Relaxed crystal structures

La3Te4 (I-43d), relaxed in r2SCAN:
{"group": "I-43d", "cell": {"a": 9.715}, "sites": [["La", "12a", 0.375, 0, 0.25], ["Te", "16c", 0.0749, 0.0749, 0.0749]]}

La3Au4 (R-3), relaxed in r2SCAN:
{"group": "R-3", "cell": {"a": 14.118, "c": 6.261}, "sites": [["La", "18f", 0.0428, 0.2123, 0.2324], ["Au", "3a", 0, 0, 0], ["Au", "3b", 0, 0, 0.5], ["Au", "18f", 0.057, 0.2757, 0.7143]]}

La3Ga4 (Immm), relaxed in r2SCAN:
{"group": "Immm", "cell": {"a": 4.257, "b": 4.533, "c": 19.105}, "sites": [["La", "2a", 0, 0, 0], ["La", "4j", 0.5, 0, 0.1834], ["Ga", "4i", 0, 0, 0.4351], ["Ga", "4j", 0.5, 0, 0.3612]]}

La3Se4 (I-43d), relaxed in r2SCAN:
{"group": "I-43d", "cell": {"a": 9.104}, "sites": [["La", "12a", 0.375, 0, 0.25], ["Se", "16c", 0.0746, 0.0746, 0.0746]]}

La3As4 (I-43d), relaxed in r2SCAN:
{"group": "I-43d", "cell": {"a": 9.071}, "sites": [["La", "12a", 0.375, 0, 0.25], ["As", "16c", 0.0812, 0.0812, 0.0812]]}

La3Ga4 (R-3), relaxed in r2SCAN:
{"group": "R-3", "cell": {"a": 13.939, "c": 6.416}, "sites": [["La", "18f", 0.0528, 0.2145, 0.2441], ["Ga", "3a", 0, 0, 0], ["Ga", "3b", 0, 0, 0.5], ["Ga", "18f", 0.0683, 0.2713, 0.7294]]}
